Relaxed structures from a DFT study of the reaction C2H5* → H* + C2H4(g) (β-hydride elimination; the group's β H atom goes to a surface Ge atom that is two bonds from its site) at the two atoms of one dimer (Ge-C2H5 and Ge-H) on otherwise clean Ge(001)-2×1

They can include metastable forms and reference structures, such as a clean host or a free molecule. Learned potentials proposed many of the starting structures, and made any amorphous part.

A slab (C2Ge112H38), relaxed in r2SCAN+rVV10 with the first 64 atoms held:
152
Lattice="16.001 0 0 0 16.001 0 0 0 25" pbc="T T F"
H 2 0.829 6
H 6 0.829 6
H 10.001 0.829 6
H 14.001 0.829 6
H 2 3.171 6
H 6 3.171 6
H 10.001 3.171 6
H 14.001 3.171 6
H 2 4.829 6
H 6 4.829 6
H 10.001 4.829 6
H 14.001 4.829 6
H 2 7.171 6
H 6 7.171 6
H 10.001 7.171 6
H 14.001 7.171 6
H 2 8.83 6
H 6 8.83 6
H 10.001 8.83 6
H 14.001 8.83 6
H 2 11.172 6
H 6 11.172 6
H 10.001 11.172 6
H 14.001 11.172 6
H 2 12.83 6
H 6 12.83 6
H 10.001 12.83 6
H 14.001 12.83 6
H 2 15.172 6
H 6 15.172 6
H 10.001 15.172 6
H 14.001 15.172 6
Ge 2 2 7
Ge 6 2 7
Ge 10.001 2 7
Ge 14.001 2 7
Ge 2 6 7
Ge 6 6 7
Ge 10.001 6 7
Ge 14.001 6 7
Ge 2 10.001 7
Ge 6 10.001 7
Ge 10.001 10.001 7
Ge 14.001 10.001 7
Ge 2 14.001 7
Ge 6 14.001 7
Ge 10.001 14.001 7
Ge 14.001 14.001 7
Ge 0 2 8.414
Ge 4 2 8.414
Ge 8.001 2 8.414
Ge 12.001 2 8.414
Ge 0 6 8.414
Ge 4 6 8.414
Ge 8.001 6 8.414
Ge 12.001 6 8.414
Ge 0 10.001 8.414
Ge 4 10.001 8.414
Ge 8.001 10.001 8.414
Ge 12.001 10.001 8.414
Ge 0 14.001 8.414
Ge 4 14.001 8.414
Ge 8.001 14.001 8.414
Ge 12.001 14.001 8.414
Ge 4.064 0 9.824
Ge 7.989 0 9.827
Ge 12.061 0 9.825
Ge 15.987 0 9.827
Ge 4.02 4.001 9.827
Ge 7.94 4 9.826
Ge 12.011 3.996 9.82
Ge 15.944 3.999 9.82
Ge 4.067 8 9.827
Ge 7.981 8 9.823
Ge 12.049 8 9.82
Ge 15.991 8.001 9.826
Ge 4.02 12 9.827
Ge 7.94 12.002 9.825
Ge 12.012 12.004 9.818
Ge 15.944 12.003 9.82
Ge 2.032 0.001 11.144
Ge 1.972 4.001 11.144
Ge 9.974 4.001 11.145
Ge 2.035 8.001 11.149
Ge 10.021 7.999 11.144
Ge 1.972 12 11.144
Ge 9.975 11.997 11.142
Ge 10.033 -0.001 11.155
Ge 6.031 0 11.332
Ge 14.027 0.001 11.332
Ge 5.975 4.01 11.338
Ge 13.972 3.99 11.314
Ge 6.029 8.001 11.34
Ge 14.021 8.001 11.314
Ge 5.975 11.992 11.338
Ge 13.972 12.013 11.314
Ge 1.999 2.001 12.533
Ge 9.994 2.003 12.541
Ge 2.001 5.998 12.537
Ge 9.96 5.995 12.516
Ge 2.002 10.004 12.538
Ge 9.96 10.005 12.514
Ge 2 14.001 12.532
Ge 9.994 13.993 12.537
Ge 5.997 2.003 12.79
Ge 13.999 2.002 12.792
Ge 6.021 6.003 12.813
Ge 14.014 5.992 12.76
Ge 6.021 9.999 12.81
Ge 14.013 10.01 12.759
Ge 5.998 13.999 12.791
Ge 13.999 14 12.793
Ge 3.911 1.875 14.128
Ge 11.911 1.864 14.136
Ge 0.086 2.127 14.127
Ge 8.079 2.132 14.138
Ge 0.078 5.86 14.122
Ge 8.123 5.928 14.133
Ge 11.909 6.023 14.055
Ge 3.917 6.135 14.134
Ge 3.918 9.871 14.133
Ge 11.908 9.983 14.055
Ge 0.077 10.138 14.122
Ge 8.123 10.073 14.129
Ge 0.087 13.869 14.127
Ge 8.083 13.87 14.134
Ge 3.911 14.13 14.129
Ge 11.91 14.142 14.134
Ge 8.982 0.002 14.918
Ge 3.013 4.006 14.917
Ge 10.956 3.958 14.938
Ge 0.955 7.999 14.889
Ge 3.014 11.999 14.917
Ge 10.956 12.048 14.938
Ge 0.986 15.999 14.913
Ge 8.708 8.002 15.332
Ge 11.198 8.003 15.312
Ge 3.375 0.002 15.74
Ge 11.375 0.002 15.747
Ge 0.619 3.997 15.742
Ge 8.576 4.023 15.732
Ge 3.325 8.003 15.734
Ge 0.619 12.001 15.742
Ge 8.575 11.979 15.731
H 11.801 8.003 16.729
H 6.166 8.881 16.801
H 6.173 7.119 16.865
C 8.117 8.022 17.218
C 6.6 8.019 17.316
H 8.555 7.149 17.708
H 8.549 8.914 17.677
H 6.262 8.057 18.355

A slab (C2Ge112H38), relaxed in r2SCAN+rVV10 with the first 64 atoms held:
152
Lattice="16.001 0 0 0 16.001 0 0 0 25" pbc="T T F"
H 2 0.829 6
H 6 0.829 6
H 10.001 0.829 6
H 14.001 0.829 6
H 2 3.171 6
H 6 3.171 6
H 10.001 3.171 6
H 14.001 3.171 6
H 2 4.829 6
H 6 4.829 6
H 10.001 4.829 6
H 14.001 4.829 6
H 2 7.171 6
H 6 7.171 6
H 10.001 7.171 6
H 14.001 7.171 6
H 2 8.83 6
H 6 8.83 6
H 10.001 8.83 6
H 14.001 8.83 6
H 2 11.172 6
H 6 11.172 6
H 10.001 11.172 6
H 14.001 11.172 6
H 2 12.83 6
H 6 12.83 6
H 10.001 12.83 6
H 14.001 12.83 6
H 2 15.172 6
H 6 15.172 6
H 10.001 15.172 6
H 14.001 15.172 6
Ge 2 2 7
Ge 6 2 7
Ge 10.001 2 7
Ge 14.001 2 7
Ge 2 6 7
Ge 6 6 7
Ge 10.001 6 7
Ge 14.001 6 7
Ge 2 10.001 7
Ge 6 10.001 7
Ge 10.001 10.001 7
Ge 14.001 10.001 7
Ge 2 14.001 7
Ge 6 14.001 7
Ge 10.001 14.001 7
Ge 14.001 14.001 7
Ge 0 2 8.414
Ge 4 2 8.414
Ge 8.001 2 8.414
Ge 12.001 2 8.414
Ge 0 6 8.414
Ge 4 6 8.414
Ge 8.001 6 8.414
Ge 12.001 6 8.414
Ge 0 10.001 8.414
Ge 4 10.001 8.414
Ge 8.001 10.001 8.414
Ge 12.001 10.001 8.414
Ge 0 14.001 8.414
Ge 4 14.001 8.414
Ge 8.001 14.001 8.414
Ge 12.001 14.001 8.414
Ge 4.015 0 9.826
Ge 7.939 0 9.824
Ge 12.012 0 9.827
Ge 15.937 0 9.824
Ge 4.06 3.999 9.821
Ge 7.988 3.998 9.82
Ge 12.061 3.999 9.824
Ge 15.983 4.001 9.826
Ge 4.012 8 9.825
Ge 7.951 8.001 9.82
Ge 12.021 8 9.822
Ge 15.935 8.001 9.825
Ge 4.059 12.002 9.821
Ge 7.988 12.004 9.821
Ge 12.061 12.002 9.824
Ge 15.983 12.001 9.826
Ge 1.968 0.001 11.144
Ge 2.03 4.002 11.143
Ge 10.026 4.004 11.143
Ge 1.967 8.001 11.145
Ge 9.979 8.001 11.143
Ge 2.03 12.004 11.143
Ge 10.027 11.999 11.144
Ge 9.966 0 11.152
Ge 5.974 -0.001 11.332
Ge 13.971 0 11.332
Ge 6.029 3.993 11.32
Ge 14.027 4.006 11.334
Ge 5.98 8 11.316
Ge 13.973 8 11.338
Ge 6.029 12.006 11.32
Ge 14.027 11.994 11.334
Ge 2.002 2.002 12.532
Ge 10.008 2.005 12.536
Ge 2 6 12.535
Ge 10.045 5.996 12.516
Ge 2.001 10.004 12.531
Ge 10.045 10.005 12.514
Ge 2.003 14.003 12.535
Ge 10.008 13.998 12.54
Ge 6.003 2.001 12.794
Ge 14.005 2.002 12.791
Ge 5.993 5.997 12.769
Ge 13.986 5.999 12.805
Ge 5.992 10.002 12.77
Ge 13.986 10.001 12.806
Ge 6.004 13.998 12.792
Ge 14.005 13.998 12.79
Ge 0.091 1.871 14.129
Ge 8.092 1.859 14.133
Ge 3.914 2.128 14.127
Ge 11.921 2.13 14.133
Ge 3.917 5.868 14.126
Ge 11.887 5.913 14.126
Ge 8.103 6.036 14.064
Ge 0.084 6.128 14.127
Ge 0.086 9.868 14.126
Ge 8.103 9.963 14.063
Ge 3.914 10.129 14.124
Ge 11.886 10.088 14.126
Ge 3.917 13.869 14.13
Ge 11.923 13.87 14.136
Ge 0.09 14.126 14.13
Ge 8.09 14.139 14.136
Ge 11.021 -0.001 14.918
Ge 0.988 4.002 14.918
Ge 9.045 3.957 14.927
Ge 3.018 7.998 14.913
Ge 0.988 11.994 14.916
Ge 9.044 12.041 14.929
Ge 3.015 15.998 14.914
Ge 11.325 8.001 15.299
Ge 8.829 8 15.358
Ge 8.629 -0.001 15.747
Ge 3.383 3.999 15.742
Ge 11.423 4.019 15.734
Ge 0.629 7.998 15.739
Ge 3.383 11.997 15.743
Ge 11.423 11.98 15.735
Ge 0.626 15.999 15.741
H 6.096 7.115 16.54
H 6.095 8.879 16.523
H 11.796 8.002 16.767
C 6.466 8.003 17.063
C 7.986 8.004 17.145
H 8.361 7.126 17.677
H 8.359 8.889 17.668
H 6.014 8.012 18.058

A slab (Ge112H34), relaxed in r2SCAN+rVV10 with the first 64 atoms held:
146
Lattice="16.001 0 0 0 16.001 0 0 0 25" pbc="T T F"
H 2 0.829 6
H 6 0.829 6
H 10.001 0.829 6
H 14.001 0.829 6
H 2 3.171 6
H 6 3.171 6
H 10.001 3.171 6
H 14.001 3.171 6
H 2 4.829 6
H 6 4.829 6
H 10.001 4.829 6
H 14.001 4.829 6
H 2 7.171 6
H 6 7.171 6
H 10.001 7.171 6
H 14.001 7.171 6
H 2 8.83 6
H 6 8.83 6
H 10.001 8.83 6
H 14.001 8.83 6
H 2 11.172 6
H 6 11.172 6
H 10.001 11.172 6
H 14.001 11.172 6
H 2 12.83 6
H 6 12.83 6
H 10.001 12.83 6
H 14.001 12.83 6
H 2 15.172 6
H 6 15.172 6
H 10.001 15.172 6
H 14.001 15.172 6
Ge 2 2 7
Ge 6 2 7
Ge 10.001 2 7
Ge 14.001 2 7
Ge 2 6 7
Ge 6 6 7
Ge 10.001 6 7
Ge 14.001 6 7
Ge 2 10.001 7
Ge 6 10.001 7
Ge 10.001 10.001 7
Ge 14.001 10.001 7
Ge 2 14.001 7
Ge 6 14.001 7
Ge 10.001 14.001 7
Ge 14.001 14.001 7
Ge 0 2 8.414
Ge 4 2 8.414
Ge 8.001 2 8.414
Ge 12.001 2 8.414
Ge 0 6 8.414
Ge 4 6 8.414
Ge 8.001 6 8.414
Ge 12.001 6 8.414
Ge 0 10.001 8.414
Ge 4 10.001 8.414
Ge 8.001 10.001 8.414
Ge 12.001 10.001 8.414
Ge 0 14.001 8.414
Ge 4 14.001 8.414
Ge 8.001 14.001 8.414
Ge 12.001 14.001 8.414
Ge 7.946 0 9.831
Ge 12.012 0.004 9.829
Ge 15.937 -0.001 9.824
Ge 4.051 3.997 9.815
Ge 7.98 4 9.817
Ge 12.058 4.003 9.826
Ge 15.982 3.999 9.821
Ge 4.015 8.001 9.823
Ge 7.96 8.002 9.823
Ge 12.038 8 9.814
Ge 15.942 8.001 9.824
Ge 4.055 12.004 9.819
Ge 7.983 12.001 9.824
Ge 12.05 11.994 9.835
Ge 15.981 12.002 9.825
Ge 4.02 15.999 9.831
Ge 2.025 3.998 11.141
Ge 10.014 4.001 11.144
Ge 1.972 8.003 11.146
Ge 10.003 8.021 11.134
Ge 2.028 12.005 11.142
Ge 1.968 15.997 11.144
Ge 10.01 12.017 11.165
Ge 9.975 15.996 11.163
Ge 6.018 3.977 11.309
Ge 14.029 3.997 11.329
Ge 5.987 8.008 11.312
Ge 13.982 8.007 11.336
Ge 6.02 12.023 11.318
Ge 14.027 12.002 11.33
Ge 5.981 15.984 11.341
Ge 13.971 15.995 11.33
Ge 2.001 2 12.53
Ge 10.015 2.011 12.546
Ge 2.002 5.998 12.529
Ge 10.081 6.021 12.504
Ge 2.001 10.005 12.532
Ge 10.066 9.994 12.54
Ge 2 14.001 12.541
Ge 9.979 14.013 12.56
Ge 5.955 5.989 12.738
Ge 5.995 1.993 12.792
Ge 14.004 1.995 12.788
Ge 14.01 5.994 12.784
Ge 5.977 10.012 12.758
Ge 13.99 10.011 12.798
Ge 6.032 13.995 12.824
Ge 13.98 13.999 12.795
Ge 8.058 5.943 14.041
Ge 8.079 1.818 14.138
Ge 0.089 1.865 14.127
Ge 3.908 2.12 14.127
Ge 11.925 2.103 14.139
Ge 3.907 5.863 14.131
Ge 11.927 5.882 14.119
Ge 0.093 6.126 14.123
Ge 0.085 9.875 14.12
Ge 3.912 10.141 14.129
Ge 8.075 10.127 14.063
Ge 11.915 10.158 14.148
Ge 11.904 13.826 14.143
Ge 3.923 13.864 14.129
Ge 0.075 14.127 14.125
Ge 8.134 14.05 14.153
Ge 9.09 3.896 14.918
Ge 0.987 3.994 14.913
Ge 3.022 8.004 14.905
Ge 8.943 8.027 14.883
Ge 0.981 12.002 14.917
Ge 3.012 15.988 14.915
Ge 11.01 15.965 14.904
Ge 11.423 8.007 15.246
Ge 8.882 12.044 15.386
Ge 3.38 3.989 15.746
Ge 11.46 4.005 15.74
Ge 0.632 8.002 15.729
Ge 3.375 12.005 15.749
Ge 0.622 15.994 15.739
Ge 8.631 15.956 15.724
Ge 11.422 11.99 15.813
H 8.112 11.952 16.722
H 11.622 7.98 16.773

A slab (Ge112H36), relaxed in r2SCAN+rVV10 with the first 64 atoms held:
148
Lattice="16.001 0 0 0 16.001 0 0 0 25" pbc="T T F"
H 2 0.829 6
H 6 0.829 6
H 10.001 0.829 6
H 14.001 0.829 6
H 2 3.171 6
H 6 3.171 6
H 10.001 3.171 6
H 14.001 3.171 6
H 2 4.829 6
H 6 4.829 6
H 10.001 4.829 6
H 14.001 4.829 6
H 2 7.171 6
H 6 7.171 6
H 10.001 7.171 6
H 14.001 7.171 6
H 2 8.83 6
H 6 8.83 6
H 10.001 8.83 6
H 14.001 8.83 6
H 2 11.172 6
H 6 11.172 6
H 10.001 11.172 6
H 14.001 11.172 6
H 2 12.83 6
H 6 12.83 6
H 10.001 12.83 6
H 14.001 12.83 6
H 2 15.172 6
H 6 15.172 6
H 10.001 15.172 6
H 14.001 15.172 6
Ge 2 2 7
Ge 6 2 7
Ge 10.001 2 7
Ge 14.001 2 7
Ge 2 6 7
Ge 6 6 7
Ge 10.001 6 7
Ge 14.001 6 7
Ge 2 10.001 7
Ge 6 10.001 7
Ge 10.001 10.001 7
Ge 14.001 10.001 7
Ge 2 14.001 7
Ge 6 14.001 7
Ge 10.001 14.001 7
Ge 14.001 14.001 7
Ge 0 2 8.414
Ge 4 2 8.414
Ge 8.001 2 8.414
Ge 12.001 2 8.414
Ge 0 6 8.414
Ge 4 6 8.414
Ge 8.001 6 8.414
Ge 12.001 6 8.414
Ge 0 10.001 8.414
Ge 4 10.001 8.414
Ge 8.001 10.001 8.414
Ge 12.001 10.001 8.414
Ge 0 14.001 8.414
Ge 4 14.001 8.414
Ge 8.001 14.001 8.414
Ge 12.001 14.001 8.414
Ge 4.02 -0.001 9.828
Ge 7.943 0.001 9.825
Ge 12.015 0.003 9.822
Ge 15.943 0.001 9.822
Ge 4.059 3.999 9.821
Ge 7.987 3.997 9.82
Ge 12.06 3.999 9.824
Ge 15.982 4.001 9.828
Ge 4.016 8.001 9.827
Ge 7.953 8.001 9.823
Ge 12.021 7.998 9.82
Ge 15.941 8 9.824
Ge 4.061 12.002 9.824
Ge 7.981 12.003 9.819
Ge 12.048 12 9.823
Ge 15.986 12.001 9.827
Ge 1.972 0.001 11.144
Ge 2.03 4.002 11.144
Ge 10.026 4.002 11.144
Ge 1.97 8.002 11.147
Ge 9.985 8.004 11.144
Ge 2.031 12.005 11.147
Ge 10.017 12 11.143
Ge 9.975 15.999 11.148
Ge 13.974 0.007 11.322
Ge 6.029 3.992 11.321
Ge 14.024 4.007 11.337
Ge 5.984 8.006 11.322
Ge 13.975 7.994 11.329
Ge 6.027 12.007 11.328
Ge 14.018 11.995 11.323
Ge 5.979 15.993 11.337
Ge 2.001 2.002 12.532
Ge 10.005 2.002 12.538
Ge 2 6.001 12.537
Ge 10.039 5.996 12.513
Ge 1.999 10.004 12.536
Ge 10.001 10.003 12.507
Ge 2.001 14.005 12.538
Ge 9.965 14.004 12.516
Ge 5.999 1.998 12.793
Ge 14.006 2.001 12.793
Ge 5.988 5.997 12.768
Ge 13.985 6.001 12.807
Ge 5.999 10.003 12.785
Ge 14.003 9.999 12.786
Ge 6.018 13.999 12.807
Ge 14.015 14.003 12.771
Ge 0.091 1.869 14.13
Ge 8.086 1.854 14.137
Ge 3.911 2.125 14.127
Ge 11.92 2.145 14.139
Ge 3.916 5.867 14.131
Ge 11.879 5.91 14.123
Ge 8.097 6.024 14.063
Ge 0.083 6.129 14.128
Ge 0.086 9.868 14.132
Ge 8.119 10.006 14.064
Ge 11.883 9.997 14.064
Ge 3.915 10.132 14.13
Ge 3.92 13.867 14.129
Ge 11.906 13.977 14.068
Ge 0.088 14.129 14.133
Ge 8.124 14.09 14.124
Ge 10.96 0.049 14.936
Ge 0.986 4.001 14.917
Ge 9.042 3.951 14.935
Ge 3.018 8 14.912
Ge 0.983 11.997 14.92
Ge 3.015 15.993 14.917
Ge 8.789 8.01 15.325
Ge 11.282 7.976 15.31
Ge 8.719 12.025 15.316
Ge 11.214 11.991 15.329
Ge 0.623 0 15.746
Ge 3.379 3.995 15.744
Ge 11.425 4.027 15.741
Ge 0.629 7.995 15.743
Ge 3.375 12.001 15.745
Ge 8.58 15.974 15.739
H 8.228 7.986 16.757
H 11.778 8.016 16.766
H 8.22 11.985 16.771
H 11.78 12.014 16.759

A slab (Ge112H34), relaxed in r2SCAN+rVV10 with the first 64 atoms held:
146
Lattice="16.001 0 0 0 16.001 0 0 0 25" pbc="T T F"
H 2 0.829 6
H 6 0.829 6
H 10.001 0.829 6
H 14.001 0.829 6
H 2 3.171 6
H 6 3.171 6
H 10.001 3.171 6
H 14.001 3.171 6
H 2 4.829 6
H 6 4.829 6
H 10.001 4.829 6
H 14.001 4.829 6
H 2 7.171 6
H 6 7.171 6
H 10.001 7.171 6
H 14.001 7.171 6
H 2 8.83 6
H 6 8.83 6
H 10.001 8.83 6
H 14.001 8.83 6
H 2 11.172 6
H 6 11.172 6
H 10.001 11.172 6
H 14.001 11.172 6
H 2 12.83 6
H 6 12.83 6
H 10.001 12.83 6
H 14.001 12.83 6
H 2 15.172 6
H 6 15.172 6
H 10.001 15.172 6
H 14.001 15.172 6
Ge 2 2 7
Ge 6 2 7
Ge 10.001 2 7
Ge 14.001 2 7
Ge 2 6 7
Ge 6 6 7
Ge 10.001 6 7
Ge 14.001 6 7
Ge 2 10.001 7
Ge 6 10.001 7
Ge 10.001 10.001 7
Ge 14.001 10.001 7
Ge 2 14.001 7
Ge 6 14.001 7
Ge 10.001 14.001 7
Ge 14.001 14.001 7
Ge 0 2 8.414
Ge 4 2 8.414
Ge 8.001 2 8.414
Ge 12.001 2 8.414
Ge 0 6 8.414
Ge 4 6 8.414
Ge 8.001 6 8.414
Ge 12.001 6 8.414
Ge 0 10.001 8.414
Ge 4 10.001 8.414
Ge 8.001 10.001 8.414
Ge 12.001 10.001 8.414
Ge 0 14.001 8.414
Ge 4 14.001 8.414
Ge 8.001 14.001 8.414
Ge 12.001 14.001 8.414
Ge 4.019 0 9.826
Ge 7.943 0 9.825
Ge 12.015 0.002 9.822
Ge 15.942 0.001 9.821
Ge 4.059 3.999 9.821
Ge 7.988 3.998 9.822
Ge 12.058 4 9.825
Ge 15.982 4.001 9.826
Ge 4.016 8 9.825
Ge 7.954 8.002 9.826
Ge 12.019 7.999 9.823
Ge 15.94 8 9.823
Ge 4.061 12.002 9.822
Ge 7.982 12.002 9.822
Ge 12.047 12 9.825
Ge 15.986 12.001 9.824
Ge 1.97 0 11.143
Ge 9.977 -0.001 11.148
Ge 2.03 4.001 11.142
Ge 10.025 4.003 11.15
Ge 1.97 8 11.144
Ge 2.03 12.002 11.144
Ge 9.986 7.999 11.154
Ge 10.015 11.998 11.153
Ge 13.973 0.01 11.321
Ge 6.028 3.992 11.32
Ge 14.025 4.006 11.333
Ge 5.98 8.003 11.321
Ge 13.975 7.992 11.329
Ge 6.025 12.009 11.328
Ge 14.021 11.998 11.32
Ge 5.976 15.997 11.333
Ge 2 2.001 12.53
Ge 9.999 2.001 12.539
Ge 2 6 12.535
Ge 10.045 5.998 12.529
Ge 2 10.001 12.533
Ge 9.997 9.999 12.528
Ge 2 14.002 12.535
Ge 9.953 14.002 12.523
Ge 5.999 1.999 12.792
Ge 14.002 2.002 12.792
Ge 5.987 5.996 12.769
Ge 13.986 5.997 12.804
Ge 5.992 10 12.78
Ge 14.009 10.002 12.78
Ge 6.013 14.004 12.803
Ge 14.017 14.004 12.768
Ge 0.089 1.872 14.127
Ge 8.083 1.856 14.137
Ge 3.911 2.129 14.126
Ge 11.918 2.15 14.136
Ge 3.914 5.869 14.129
Ge 11.892 5.901 14.13
Ge 8.087 6.039 14.077
Ge 0.083 6.13 14.124
Ge 0.087 9.868 14.127
Ge 8.094 9.995 14.081
Ge 11.905 10.001 14.078
Ge 3.913 10.133 14.127
Ge 3.917 13.871 14.126
Ge 11.914 13.972 14.072
Ge 0.087 14.132 14.13
Ge 8.109 14.105 14.127
Ge 10.964 0.05 14.926
Ge 0.987 4.003 14.913
Ge 9.033 3.958 14.926
Ge 3.017 8.001 14.913
Ge 0.983 11.999 14.913
Ge 3.014 15.999 14.914
Ge 11.302 7.971 15.311
Ge 8.692 12.031 15.306
Ge 8.787 8.01 15.37
Ge 11.209 11.994 15.352
Ge 0.622 0.003 15.743
Ge 3.379 3.998 15.742
Ge 11.415 4.022 15.742
Ge 0.626 7.996 15.739
Ge 3.375 12.004 15.74
Ge 8.584 15.982 15.742
H 11.823 8.011 16.758
H 8.187 11.997 16.76
